Relaxed structures: R-3m NaTmS2(0001) on I-42d CuAlSe2(101)

8 cells of NaTmS2(0001) on 3 of CuAlSe2(101), with [1-100] along [11-1]; the film is strained by +0.4% and −2.2% in the plane and +0.9% along its normal. The learned potential PET-MAD placed the film on the substrate, for up to three pairs of terminations. DFT then relaxed up to 6 Å on each side of the interface, with the rest of the substrate held and the rest of the film rigid, and the same atoms of each slab alone.

The interface (30 Al, 30 Cu, 24 Na, 48 S, 60 Se and 24 Tm atoms), relaxed in r2SCAN+rVV10:
216
Lattice="-2.7877 6.1718 0 -13.9382 -6.1718 0 0 0 60.48" pbc="T T F"
Se -12.922 1.656 7.691
Se -7.347 1.656 7.691
Se -1.771 1.656 7.691
Cu -14.055 -5.812 8.475
Cu -11.267 0.36 8.475
Cu -5.692 0.36 8.475
Cu -14.28 -3.264 9.028
Cu -8.704 -3.264 9.028
Cu -5.917 2.908 9.028
Se -15.204 -0.958 9.316
Se -9.628 -0.958 9.316
Se -4.053 -0.958 9.316
Al -13.839 1.017 9.768
Al -8.264 1.017 9.768
Al -2.689 1.017 9.768
Se -12.479 -3.329 10.53
Se -9.691 2.843 10.53
Se -4.116 2.843 10.53
Al -11.144 -1.414 11.122
Al -5.569 -1.414 11.122
Al -2.781 4.758 11.122
Se -12.547 0.419 11.74
Se -6.972 0.419 11.74
Se -1.397 0.419 11.74
Cu -13.939 -3.895 12.357
Cu -11.151 2.277 12.357
Cu -5.576 2.277 12.357
Se -15.344 -2.043 12.987
Se -9.768 -2.044 12.987
Se -6.98 4.128 12.987
Cu -13.938 -0.186 13.609
Cu -8.363 -0.186 13.609
Cu -2.788 -0.186 13.609
Se -12.544 -4.495 14.241
Se -9.757 1.677 14.241
Se -4.181 1.677 14.241
Al -11.151 -2.642 14.852
Al -8.363 3.53 14.852
Al -2.788 3.53 14.852
Se -12.533 -0.784 15.474
Se -6.958 -0.784 15.474
Se -4.17 5.387 15.474
Al -13.938 -5.098 16.096
Al -11.151 1.073 16.096
Al -5.575 1.073 16.096
Se -9.757 -3.246 16.707
Se -6.969 2.926 16.707
Se -1.394 2.926 16.707
Cu -13.938 -1.383 17.339
Cu -8.363 -1.383 17.339
Cu -5.575 4.789 17.339
Se -15.344 0.475 17.961
Se -9.768 0.475 17.961
Se -4.193 0.475 17.961
Cu -11.151 -3.839 18.583
Cu -8.363 2.333 18.583
Cu -2.788 2.333 18.583
Se -12.544 -1.976 19.215
Se -6.969 -1.976 19.215
Se -4.181 4.195 19.215
Al -11.151 -0.124 19.826
Al -5.575 -0.124 19.826
Al -2.788 6.048 19.826
Se -12.533 1.734 20.448
Se -6.958 1.734 20.448
Se -1.382 1.734 20.448
Al -13.938 -2.58 21.07
Al -8.363 -2.58 21.07
Al -5.575 3.592 21.07
Se -15.332 -0.728 21.681
Se -9.757 -0.728 21.681
Se -4.181 -0.728 21.681
Cu -13.938 1.135 22.313
Cu -8.363 1.135 22.313
Cu -2.788 1.135 22.313
Se -12.556 -3.179 22.935
Se -9.768 2.993 22.935
Se -4.193 2.993 22.935
Cu -11.151 -1.321 23.557
Cu -5.575 -1.321 23.557
Cu -2.788 4.851 23.557
Se -12.544 0.542 24.189
Se -6.969 0.542 24.189
Se -1.394 0.542 24.189
Al -13.938 -3.777 24.801
Al -11.151 2.394 24.801
Al -5.575 2.394 24.801
Se -15.321 -1.92 25.422
Se -9.745 -1.92 25.422
Se -6.958 4.252 25.422
Al -13.938 -0.062 26.044
Al -8.363 -0.062 26.044
Al -2.788 -0.062 26.044
Se -12.537 -4.381 26.645
Se -9.734 1.8 26.641
Se -4.158 1.805 26.65
Cu -11.191 -2.508 27.393
Cu -8.38 3.675 27.358
Cu -2.811 3.688 27.389
Se -12.556 -0.587 27.93
Se -6.939 -0.558 27.898
Se -1.393 -0.569 27.938
Cu -10.913 1.15 28.644
Cu -13.727 -4.948 28.676
Cu -5.339 1.225 28.683
Se -9.595 -3.142 29.042
Se -15.218 -3.099 29.117
Se -6.848 3.065 29.083
Al -8.386 -1.151 29.727
Al -13.908 -1.174 29.872
Al -2.75 -1.181 29.858
Al -11.722 -3.484 30.025
Al -8.857 2.569 30.201
Al -3.319 2.682 30.244
Se -15.338 0.558 30.646
Se -9.815 0.495 30.653
Se -4.194 0.536 30.669
Se -12.442 -1.887 31.542
Se -7.004 -1.911 31.455
Se -4.231 4.25 31.647
Na -12.451 -4.123 33.583
Na -8.922 -2.571 33.593
Na -5.397 -0.936 33.621
Na -1.949 0.523 33.583
S -13.685 -5.943 35.044
S -10.204 -4.398 35.019
S -6.695 -2.838 35.064
S -13.332 -2.085 35.088
S -3.218 -1.3 35.056
S -9.84 -0.54 35.059
S -6.36 1.025 35.084
S -2.871 2.545 35.053
Tm -14.246 -0.056 36.531
Tm -10.761 1.487 36.518
Tm -7.282 3.035 36.547
Tm -3.79 4.569 36.534
Tm -14.613 -3.88 36.575
Tm -11.125 -2.333 36.565
Tm -7.643 -0.787 36.572
Tm -4.159 0.76 36.579
S -12.387 -4.18 38.061
S -8.907 -2.639 38.059
S -15.538 -1.838 38.064
S -5.42 -1.083 38.073
S -12.052 -0.29 38.058
S -1.934 0.45 38.067
S -8.575 1.25 38.068
S -5.079 2.797 38.072
Na -13.672 -5.975 39.856
Na -10.187 -4.432 39.856
Na -6.702 -2.889 39.856
Na -13.323 -2.117 39.856
Na -3.218 -1.346 39.856
Na -9.839 -0.574 39.856
Na -6.354 0.969 39.856
Na -2.869 2.512 39.856
S -14.603 -3.905 41.652
S -11.118 -2.362 41.652
S -7.633 -0.819 41.652
S -14.254 -0.048 41.652
S -4.149 0.724 41.652
S -10.77 1.496 41.652
S -7.285 3.038 41.652
S -3.8 4.581 41.652
Tm -12.395 -4.174 43.159
Tm -8.91 -2.631 43.159
Tm -15.531 -1.86 43.159
Tm -5.426 -1.089 43.159
Tm -12.047 -0.317 43.159
Tm -1.941 0.454 43.159
Tm -8.562 1.226 43.159
Tm -5.077 2.769 43.159
S -13.67 -5.987 44.665
S -10.185 -4.444 44.665
S -6.701 -2.901 44.665
S -13.322 -2.13 44.665
S -3.216 -1.358 44.665
S -9.837 -0.587 44.665
S -6.353 0.956 44.665
S -2.868 2.499 44.665
Na -14.601 -3.917 46.461
Na -11.116 -2.374 46.461
Na -7.632 -0.831 46.461
Na -14.252 -0.06 46.461
Na -4.147 0.711 46.461
Na -10.768 1.483 46.461
Na -7.283 3.026 46.461
Na -3.799 4.569 46.461
S -15.52 -1.887 48.247
S -12.035 -0.344 48.247
S -8.55 1.199 48.247
S -5.066 2.742 48.247
S -12.402 -4.163 48.252
S -8.917 -2.62 48.252
S -5.433 -1.077 48.252
S -1.948 0.466 48.252
Tm -13.661 -6.013 49.773
Tm -10.176 -4.47 49.773
Tm -6.692 -2.927 49.773
Tm -13.328 -2.118 49.829
Tm -3.207 -1.384 49.773
Tm -9.844 -0.575 49.829
Tm -6.359 0.968 49.829
Tm -2.874 2.511 49.829
S -14.251 -0.095 51.334
S -10.767 1.448 51.334
S -7.282 2.991 51.334
S -3.797 4.534 51.334
S -14.593 -3.959 51.378
S -11.108 -2.416 51.378
S -7.623 -0.873 51.378
S -4.139 0.67 51.378
Na -12.373 -4.26 52.762
Na -8.889 -2.717 52.762
Na -5.404 -1.174 52.762
Na -1.92 0.369 52.762

The strained slab of R-3m NaTmS2(0001) alone (24 Na, 48 S and 24 Tm atoms), relaxed in r2SCAN+rVV10:
96
Lattice="-2.7877 6.1718 0 -13.9382 -6.1718 0 0 0 33.6" pbc="T T F"
Na -12.419 -4.093 7.279
Na -8.935 -2.55 7.279
Na -5.45 -1.007 7.279
Na -1.966 0.536 7.279
S -13.683 -5.942 8.662
S -10.198 -4.399 8.662
S -6.714 -2.857 8.662
S -13.332 -2.084 8.705
S -3.229 -1.314 8.662
S -9.848 -0.541 8.705
S -6.363 1.002 8.705
S -2.878 2.545 8.705
Tm -14.618 -3.877 10.213
Tm -11.133 -2.334 10.213
Tm -7.649 -0.791 10.213
Tm -14.251 -0.064 10.166
Tm -4.164 0.752 10.213
Tm -10.767 1.479 10.166
Tm -7.282 3.022 10.167
Tm -3.797 4.565 10.166
S -12.393 -4.186 11.692
S -8.908 -2.643 11.693
S -15.545 -1.837 11.694
S -5.423 -1.101 11.693
S -12.061 -0.294 11.694
S -1.939 0.442 11.692
S -8.576 1.249 11.694
S -5.091 2.792 11.694
Na -13.677 -5.978 13.496
Na -10.193 -4.435 13.496
Na -6.708 -2.892 13.496
Na -13.329 -2.121 13.496
Na -3.224 -1.349 13.496
Na -9.844 -0.578 13.496
Na -6.36 0.965 13.496
Na -2.875 2.508 13.496
S -14.608 -3.908 15.292
S -11.123 -2.365 15.292
S -7.639 -0.823 15.292
S -14.26 -0.051 15.292
S -4.154 0.72 15.292
S -10.775 1.492 15.292
S -7.29 3.035 15.292
S -3.806 4.578 15.292
Tm -12.401 -4.178 16.798
Tm -8.916 -2.635 16.798
Tm -15.537 -1.864 16.798
Tm -5.431 -1.092 16.798
Tm -12.052 -0.321 16.798
Tm -1.947 0.451 16.798
Tm -8.568 1.222 16.798
Tm -5.083 2.765 16.798
S -13.676 -5.991 18.304
S -10.191 -4.448 18.304
S -6.707 -2.905 18.304
S -13.327 -2.133 18.304
S -3.222 -1.362 18.304
S -9.843 -0.59 18.304
S -6.358 0.953 18.304
S -2.873 2.496 18.304
Na -14.606 -3.921 20.101
Na -11.122 -2.378 20.101
Na -7.637 -0.835 20.101
Na -14.258 -0.064 20.101
Na -4.153 0.708 20.101
Na -10.773 1.479 20.101
Na -7.289 3.022 20.101
Na -3.804 4.565 20.101
S -12.407 -4.166 21.892
S -8.923 -2.623 21.892
S -15.525 -1.891 21.887
S -5.438 -1.081 21.892
S -12.04 -0.348 21.887
S -1.954 0.462 21.892
S -8.556 1.195 21.887
S -5.071 2.738 21.887
Tm -13.666 -6.017 23.412
Tm -10.182 -4.474 23.412
Tm -6.697 -2.931 23.412
Tm -3.213 -1.388 23.412
Tm -13.334 -2.121 23.468
Tm -9.849 -0.578 23.468
Tm -6.364 0.965 23.468
Tm -2.88 2.507 23.468
S -14.598 -3.962 25.017
S -11.113 -2.419 25.017
S -7.629 -0.877 25.017
S -14.257 -0.098 24.973
S -4.144 0.666 25.017
S -10.772 1.444 24.973
S -7.287 2.988 24.973
S -3.803 4.53 24.973
Na -12.379 -4.264 26.401
Na -8.894 -2.721 26.401
Na -5.41 -1.178 26.401
Na -1.925 0.365 26.401

The interface (30 Al, 30 Cu, 24 Na, 48 S, 60 Se and 24 Tm atoms), relaxed in r2SCAN+rVV10:
216
Lattice="-2.7877 6.1718 0 -13.9382 -6.1718 0 0 0 60.48" pbc="T T F"
Se -15.317 -0.845 7.696
Se -9.741 -0.845 7.696
Se -4.166 -0.845 7.696
Se -12.588 -3.244 8.656
Se -9.8 2.928 8.656
Se -4.225 2.928 8.656
Al -14.384 0.839 8.943
Al -8.809 0.839 8.943
Al -3.233 0.839 8.943
Al -11.143 -1.52 9.443
Al -5.568 -1.52 9.443
Al -2.78 4.652 9.443
Se -12.444 0.416 10.198
Se -6.868 0.416 10.198
Se -1.293 0.416 10.198
Cu -13.763 -3.869 10.638
Cu -10.975 2.303 10.638
Cu -5.4 2.303 10.638
Se -15.343 -2.104 11.352
Se -9.768 -2.104 11.352
Se -6.98 4.068 11.352
Cu -13.98 -0.21 11.928
Cu -8.405 -0.21 11.928
Cu -2.83 -0.21 11.928
Se -12.535 -4.495 12.624
Se -9.747 1.677 12.624
Se -4.172 1.677 12.624
Al -11.151 -2.642 13.22
Al -8.363 3.53 13.22
Al -2.788 3.53 13.22
Se -12.533 -0.784 13.842
Se -6.958 -0.784 13.842
Se -4.17 5.387 13.842
Al -13.938 -5.098 14.464
Al -11.151 1.073 14.464
Al -5.575 1.073 14.464
Se -9.757 -3.246 15.075
Se -6.969 2.926 15.075
Se -1.394 2.926 15.075
Cu -13.938 -1.383 15.707
Cu -8.363 -1.383 15.707
Cu -5.575 4.789 15.707
Se -15.344 0.475 16.329
Se -9.768 0.475 16.329
Se -4.193 0.475 16.329
Cu -11.151 -3.839 16.951
Cu -8.363 2.333 16.951
Cu -2.788 2.333 16.951
Se -12.544 -1.976 17.583
Se -6.969 -1.976 17.583
Se -4.181 4.195 17.583
Al -11.151 -0.124 18.194
Al -5.575 -0.124 18.194
Al -2.788 6.048 18.194
Se -12.533 1.734 18.816
Se -6.958 1.734 18.816
Se -1.382 1.734 18.816
Al -13.938 -2.58 19.438
Al -8.363 -2.58 19.438
Al -5.575 3.592 19.438
Se -15.332 -0.728 20.049
Se -9.757 -0.728 20.049
Se -4.181 -0.728 20.049
Cu -13.938 1.135 20.681
Cu -8.363 1.135 20.681
Cu -2.788 1.135 20.681
Se -12.556 -3.179 21.303
Se -9.768 2.993 21.303
Se -4.193 2.993 21.303
Cu -11.151 -1.321 21.925
Cu -5.575 -1.321 21.925
Cu -2.788 4.851 21.925
Se -12.544 0.542 22.557
Se -6.969 0.542 22.557
Se -1.394 0.542 22.557
Al -13.938 -3.777 23.168
Al -11.151 2.394 23.168
Al -5.575 2.394 23.168
Se -15.321 -1.92 23.79
Se -9.745 -1.92 23.79
Se -6.958 4.252 23.79
Al -13.938 -0.062 24.412
Al -8.363 -0.062 24.412
Al -2.788 -0.062 24.412
Se -12.544 -4.381 25.024
Se -9.757 1.791 25.024
Se -4.181 1.791 25.024
Cu -11.151 -2.518 25.656
Cu -8.363 3.654 25.656
Cu -2.788 3.654 25.656
Se -12.556 -0.66 26.277
Se -6.98 -0.66 26.277
Se -4.193 5.511 26.277
Cu -13.927 -4.988 26.915
Cu -11.136 1.192 26.923
Cu -5.608 1.217 26.887
Se -9.74 -3.112 27.536
Se -6.994 3.067 27.547
Se -1.383 3.061 27.508
Al -5.59 4.899 28.143
Al -13.905 -1.283 28.15
Al -8.336 -1.284 28.169
Se -15.226 0.638 28.728
Se -4.181 0.625 28.727
Se -9.676 0.637 28.762
Al -2.77 2.474 29.39
Al -10.983 -3.738 29.523
Al -8.232 2.448 29.544
Se -12.387 -1.771 29.969
Se -6.863 -1.768 30.03
Se -4.113 4.398 29.989
Cu -0.28 0.434 30.198
Cu -11.427 0.557 30.298
Cu -5.937 0.626 30.29
Cu -14.076 -3.11 30.667
Cu -8.428 -3.094 31.051
Cu -5.613 3.171 31.198
Se -1.796 1.734 31.398
Se -10.144 -4.44 31.62
Se -7.369 1.852 31.663
Na -10.733 -2.062 33.537
Na -7.215 -0.562 33.518
Na -3.709 0.982 33.56
Na -14.171 -3.589 33.674
S -8.485 -2.388 34.934
S -4.997 -0.849 34.942
S -11.96 -3.913 35.004
S -15.105 -1.578 35.036
S -11.623 -0.057 34.998
S -1.507 0.704 35.016
S -8.137 1.467 35.006
S -4.652 3.026 34.952
Tm -13.235 -5.747 36.505
Tm -9.744 -4.209 36.473
Tm -6.265 -2.673 36.457
Tm -12.902 -1.845 36.531
Tm -2.781 -1.129 36.465
Tm -9.418 -0.32 36.5
Tm -5.933 1.224 36.488
Tm -2.453 2.777 36.511
S -14.172 -3.691 38.011
S -10.668 -2.157 37.998
S -7.189 -0.625 37.977
S -13.819 0.194 38.017
S -3.721 0.923 37.983
S -10.337 1.725 37.989
S -6.859 3.261 37.981
S -3.388 4.804 38.007
Na -11.962 -3.955 39.791
Na -8.478 -2.412 39.791
Na -15.098 -1.641 39.791
Na -4.993 -0.869 39.791
Na -11.614 -0.098 39.791
Na -1.509 0.673 39.791
Na -8.129 1.445 39.791
Na -4.645 2.988 39.791
S -13.242 -5.743 41.587
S -9.757 -4.2 41.587
S -6.272 -2.657 41.587
S -12.893 -1.886 41.587
S -2.788 -1.114 41.587
S -9.409 -0.343 41.587
S -5.924 1.2 41.587
S -2.439 2.743 41.587
Tm -14.17 -3.698 43.094
Tm -10.686 -2.155 43.094
Tm -7.201 -0.612 43.094
Tm -13.822 0.159 43.094
Tm -3.716 0.931 43.094
Tm -10.337 1.702 43.094
Tm -6.853 3.245 43.094
Tm -3.368 4.788 43.094
S -11.961 -3.968 44.6
S -8.476 -2.425 44.6
S -15.097 -1.653 44.6
S -4.991 -0.882 44.6
S -11.612 -0.11 44.6
S -1.507 0.661 44.6
S -8.128 1.432 44.6
S -4.643 2.975 44.6
Na -13.24 -5.755 46.396
Na -9.755 -4.213 46.396
Na -6.271 -2.67 46.396
Na -12.891 -1.898 46.396
Na -2.786 -1.127 46.396
Na -9.407 -0.355 46.396
Na -5.922 1.188 46.396
Na -2.438 2.731 46.396
S -14.177 -3.686 48.187
S -10.692 -2.144 48.187
S -7.208 -0.601 48.187
S -13.81 0.132 48.182
S -3.723 0.942 48.187
S -10.326 1.675 48.182
S -6.841 3.218 48.182
S -3.356 4.761 48.182
Tm -11.951 -3.994 49.708
Tm -8.467 -2.451 49.708
Tm -4.982 -0.908 49.708
Tm -1.498 0.635 49.708
Tm -15.103 -1.641 49.764
Tm -11.619 -0.099 49.764
Tm -8.134 1.444 49.764
Tm -4.649 2.987 49.764
S -13.238 -5.79 51.269
S -9.754 -4.247 51.269
S -6.269 -2.704 51.269
S -12.883 -1.94 51.313
S -2.785 -1.161 51.269
S -9.399 -0.397 51.313
S -5.914 1.146 51.313
S -2.429 2.689 51.313
Na -14.149 -3.784 52.697
Na -10.664 -2.241 52.697
Na -7.179 -0.698 52.697
Na -3.695 0.845 52.697
